Relaxed structures from a DFT study of an adlayer of SiCl on Rh(111)

They can include metastable forms and reference structures, such as a clean host or a free molecule. Learned potentials proposed many of the starting structures, and made any amorphous part.

A slab (Cl11Rh64Si11), relaxed in rev-vdW-DF2 with the first 32 atoms held:
86
Lattice="10.7803 0 0 -5.3901 9.336 0 0 0 25" pbc="T T F"
Rh 0 1.556 6
Rh 2.695 1.556 6
Rh 5.39 1.556 6
Rh 8.085 1.556 6
Rh -1.347 3.89 6
Rh 1.347 3.89 6
Rh 4.043 3.89 6
Rh 6.738 3.89 6
Rh -2.695 6.224 6
Rh 0 6.224 6
Rh 2.695 6.224 6
Rh 5.39 6.224 6
Rh -4.043 8.558 6
Rh -1.348 8.558 6
Rh 1.348 8.558 6
Rh 4.043 8.558 6
Rh 1.347 0.778 8.2
Rh 4.043 0.778 8.2
Rh 6.738 0.778 8.2
Rh 9.433 0.778 8.2
Rh 0 3.112 8.2
Rh 2.695 3.112 8.2
Rh 5.39 3.112 8.2
Rh 8.085 3.112 8.2
Rh -1.347 5.446 8.2
Rh 1.347 5.446 8.2
Rh 4.043 5.446 8.2
Rh 6.738 5.446 8.2
Rh -2.695 7.78 8.2
Rh 0 7.78 8.2
Rh 2.695 7.78 8.2
Rh 5.39 7.78 8.2
Rh 5.4 0.007 10.335
Rh 6.761 2.342 10.33
Rh 2.693 0.007 10.353
Rh 8.094 0.001 10.379
Rh 1.333 2.341 10.388
Rh 9.431 2.328 10.393
Rh 4.037 2.354 10.364
Rh 0.004 4.67 10.378
Rh 2.7 4.662 10.416
Rh 5.375 4.66 10.393
Rh 8.082 4.665 10.375
Rh -1.358 7.007 10.352
Rh 1.352 6.985 10.38
Rh 4.041 6.99 10.417
Rh 6.732 6.988 10.383
Rh 5.388 9.332 10.381
Rh 5.408 1.578 12.491
Rh 1.304 8.53 12.516
Rh 2.704 1.587 12.605
Rh -1.345 3.929 12.556
Rh 6.738 3.871 12.607
Rh -0.031 6.249 12.642
Rh -3.984 8.526 12.554
Rh -1.336 8.665 12.595
Rh 0.07 1.533 12.73
Rh 1.339 3.881 12.709
Rh -2.729 6.21 12.672
Rh 5.364 6.176 12.707
Rh 4.073 8.484 12.694
Rh 8.122 1.509 12.796
Rh 2.695 6.197 12.769
Si -1.16 2.585 14.333
Si -1.416 7.16 14.279
Si 2.539 8.945 14.321
Si -5.191 9.146 14.325
Si 4.172 0.936 14.351
Si 6.727 2.307 14.383
Si 6.744 5.331 14.388
Si 1.172 5.483 14.378
Si 2.511 2.95 14.509
Si 4.049 5.346 14.508
Rh 4.78 3.129 15.126
Cl -1.441 7.734 16.249
Cl 1.588 2.432 16.293
Cl -1.574 2.754 16.341
Cl 3.92 6.42 16.286
Cl -4.966 8.903 16.339
Cl 2.055 9.1 16.319
Cl 0.828 5.52 16.389
Cl 7.124 5.479 16.392
Si 4.742 2.863 17.498
Cl 4.083 0.981 18.134
Cl 6.611 2.935 18.434
Cl 3.587 4.155 18.643

A slab (Cl11Rh64Si11), relaxed in rev-vdW-DF2 with the first 32 atoms held:
86
Lattice="10.7803 0 0 -5.3901 9.336 0 0 0 25" pbc="T T F"
Rh 0 1.556 6
Rh 2.695 1.556 6
Rh 5.39 1.556 6
Rh 8.085 1.556 6
Rh -1.347 3.89 6
Rh 1.347 3.89 6
Rh 4.043 3.89 6
Rh 6.738 3.89 6
Rh -2.695 6.224 6
Rh 0 6.224 6
Rh 2.695 6.224 6
Rh 5.39 6.224 6
Rh -4.043 8.558 6
Rh -1.348 8.558 6
Rh 1.348 8.558 6
Rh 4.043 8.558 6
Rh 1.347 0.778 8.2
Rh 4.043 0.778 8.2
Rh 6.738 0.778 8.2
Rh 9.433 0.778 8.2
Rh 0 3.112 8.2
Rh 2.695 3.112 8.2
Rh 5.39 3.112 8.2
Rh 8.085 3.112 8.2
Rh -1.347 5.446 8.2
Rh 1.347 5.446 8.2
Rh 4.043 5.446 8.2
Rh 6.738 5.446 8.2
Rh -2.695 7.78 8.2
Rh 0 7.78 8.2
Rh 2.695 7.78 8.2
Rh 5.39 7.78 8.2
Rh 8.088 4.656 10.331
Rh -4.048 7.015 10.331
Rh -1.334 7.011 10.323
Rh 2.701 0.015 10.367
Rh 5.397 0.014 10.376
Rh 8.091 0.006 10.423
Rh 10.765 -0.001 10.39
Rh 1.347 2.333 10.418
Rh 4.04 2.347 10.406
Rh 6.743 2.316 10.367
Rh 9.423 2.32 10.388
Rh 0.016 4.665 10.367
Rh 2.704 4.66 10.408
Rh 5.376 4.658 10.371
Rh 1.359 7.003 10.37
Rh 4.028 7.019 10.365
Rh -1.338 3.941 12.511
Rh 6.763 3.93 12.533
Rh -2.716 6.209 12.548
Rh 5.437 6.219 12.522
Rh -3.991 8.542 12.525
Rh 0.005 6.223 12.627
Rh 2.712 6.18 12.647
Rh 1.324 8.542 12.559
Rh -1.343 8.562 12.624
Rh 0.022 1.565 12.695
Rh 2.685 1.563 12.748
Rh 5.367 1.596 12.668
Rh 1.349 3.87 12.756
Rh 8.05 1.615 12.999
Rh 4.078 8.489 12.993
Si 0.404 0.018 14.349
Si -1.123 2.687 14.344
Si 6.79 5.485 14.347
Si -1.418 6.962 14.266
Si 4.096 0.677 14.356
Si 6.403 2.62 14.448
Rh 4.583 4.204 14.357
Si 1.29 5.54 14.352
Si 4.115 6.556 14.425
Si 2.401 9.162 14.419
Si 2.601 3.053 14.533
Cl -1.175 3.094 16.348
Cl -1.742 6.771 16.276
Cl 4.197 0.484 16.386
Cl 1.854 2.611 16.389
Cl 1.178 5.715 16.385
Cl 2.177 8.989 16.449
Cl -4.705 9.109 16.362
Cl 6.593 2.481 16.571
Cl 4.118 6.743 16.636
Si 4.954 4.519 16.658
Cl 6.621 5.339 17.683
Cl 3.935 3.859 18.346

A slab (Cl11Rh64Si11), relaxed in rev-vdW-DF2 with the first 32 atoms held:
86
Lattice="10.7803 0 0 -5.3901 9.336 0 0 0 25" pbc="T T F"
Rh 0 1.556 6
Rh 2.695 1.556 6
Rh 5.39 1.556 6
Rh 8.085 1.556 6
Rh -1.347 3.89 6
Rh 1.347 3.89 6
Rh 4.043 3.89 6
Rh 6.738 3.89 6
Rh -2.695 6.224 6
Rh 0 6.224 6
Rh 2.695 6.224 6
Rh 5.39 6.224 6
Rh -4.043 8.558 6
Rh -1.348 8.558 6
Rh 1.348 8.558 6
Rh 4.043 8.558 6
Rh 1.347 0.778 8.2
Rh 4.043 0.778 8.2
Rh 6.738 0.778 8.2
Rh 9.433 0.778 8.2
Rh 0 3.112 8.2
Rh 2.695 3.112 8.2
Rh 5.39 3.112 8.2
Rh 8.085 3.112 8.2
Rh -1.347 5.446 8.2
Rh 1.347 5.446 8.2
Rh 4.043 5.446 8.2
Rh 6.738 5.446 8.2
Rh -2.695 7.78 8.2
Rh 0 7.78 8.2
Rh 2.695 7.78 8.2
Rh 5.39 7.78 8.2
Rh 0.007 0.008 10.35
Rh 2.682 0.008 10.346
Rh 1.344 2.324 10.35
Rh 5.393 0.006 10.379
Rh 8.079 0.003 10.38
Rh 4.048 2.341 10.377
Rh 6.735 2.336 10.375
Rh 9.42 2.341 10.379
Rh -0.006 4.672 10.38
Rh 2.696 4.676 10.382
Rh 5.39 4.668 10.372
Rh 8.082 4.669 10.375
Rh -1.351 6.997 10.379
Rh 1.344 7.004 10.423
Rh 4.036 6.997 10.382
Rh 6.734 6.994 10.377
Rh 1.349 3.882 12.483
Rh 6.737 3.89 12.505
Rh -1.357 8.563 12.478
Rh 4.05 8.56 12.483
Rh 2.686 1.549 12.63
Rh 0.008 1.551 12.64
Rh -4.041 8.569 12.63
Rh 5.399 1.54 12.73
Rh 8.072 1.542 12.718
Rh -1.342 3.909 12.718
Rh 4.04 3.905 12.712
Rh -2.677 6.224 12.73
Rh 5.376 6.218 12.712
Rh -0.018 6.213 12.814
Rh 2.718 6.211 12.842
Rh 1.348 8.579 12.814
Si 1.348 0.778 14.328
Si 1.335 5.117 14.349
Si -0.288 7.947 14.34
Si 2.974 7.956 14.349
Si -1.275 2.292 14.36
Si 3.959 2.297 14.358
Si -4.052 7.093 14.358
Si 6.737 1.785 14.624
Si -2.22 4.944 14.624
Si 4.896 4.953 14.619
Si 6.726 3.896 15.601
Cl -1.106 8.419 16.147
Cl 1.338 4.176 16.157
Cl 3.79 8.423 16.157
Cl 6.731 0.727 16.43
Cl 1.343 0.781 16.364
Cl -1.295 2.304 16.41
Cl 3.978 2.306 16.408
Cl -1.307 5.478 16.43
Cl 3.984 5.48 16.429
Cl -4.051 7.071 16.408
Cl 6.728 3.896 17.687

A slab (Cl11Rh64Si11), relaxed in rev-vdW-DF2 with the first 32 atoms held:
86
Lattice="10.7803 0 0 -5.3901 9.336 0 0 0 25" pbc="T T F"
Rh 0 1.556 6
Rh 2.695 1.556 6
Rh 5.39 1.556 6
Rh 8.085 1.556 6
Rh -1.347 3.89 6
Rh 1.347 3.89 6
Rh 4.043 3.89 6
Rh 6.738 3.89 6
Rh -2.695 6.224 6
Rh 0 6.224 6
Rh 2.695 6.224 6
Rh 5.39 6.224 6
Rh -4.043 8.558 6
Rh -1.348 8.558 6
Rh 1.348 8.558 6
Rh 4.043 8.558 6
Rh 1.347 0.778 8.2
Rh 4.043 0.778 8.2
Rh 6.738 0.778 8.2
Rh 9.433 0.778 8.2
Rh 0 3.112 8.2
Rh 2.695 3.112 8.2
Rh 5.39 3.112 8.2
Rh 8.085 3.112 8.2
Rh -1.347 5.446 8.2
Rh 1.347 5.446 8.2
Rh 4.043 5.446 8.2
Rh 6.738 5.446 8.2
Rh -2.695 7.78 8.2
Rh 0 7.78 8.2
Rh 2.695 7.78 8.2
Rh 5.39 7.78 8.2
Rh -1.323 2.36 10.334
Rh -0.013 4.659 10.35
Rh 2.692 4.67 10.344
Rh 1.349 7.018 10.35
Rh 2.685 9.301 10.334
Rh 5.378 0.004 10.425
Rh 1.342 2.33 10.351
Rh 4.068 2.331 10.374
Rh 6.737 2.334 10.361
Rh 5.405 4.648 10.374
Rh 8.076 4.677 10.425
Rh -4.033 7.01 10.409
Rh -1.362 7.011 10.392
Rh 4.043 7.008 10.351
Rh -5.381 9.331 10.391
Rh -2.697 9.324 10.409
Rh 8.168 1.508 12.373
Rh 2.693 1.627 12.475
Rh 0.038 6.202 12.451
Rh 5.327 6.19 12.475
Rh 1.325 3.896 12.646
Rh 3.995 3.917 12.64
Rh 2.678 6.241 12.646
Rh 0.004 1.583 12.691
Rh 4.021 8.542 12.691
Rh -1.351 3.885 12.762
Rh 1.351 8.563 12.76
Rh 5.383 1.576 12.929
Rh 6.716 3.888 12.929
Rh -2.711 6.225 12.92
Rh -4.079 8.579 12.944
Rh -1.356 8.572 12.92
Si 7.311 2.006 14.285
Si 2.612 4.716 14.329
Si -0.929 6.761 14.345
Si 10.516 0.153 14.437
Si 2.657 0.486 14.355
Si 0.069 3.129 14.393
Si 6.298 6.792 14.355
Si 2.714 7.712 14.393
Si 5.059 3.302 14.497
Si -2.597 4.601 14.562
Si 0.109 9.284 14.561
Cl 7.962 1.627 16.176
Cl 2.629 1.087 16.31
Cl -0.356 6.43 16.285
Cl 5.763 6.516 16.309
Cl 0.042 3.165 16.434
Cl 2.596 4.725 16.37
Cl 2.67 7.717 16.434
Cl 10.565 0.124 16.49
Cl 5.18 3.233 16.541
Cl 5.418 0.045 16.619
Cl 8.06 4.621 16.62
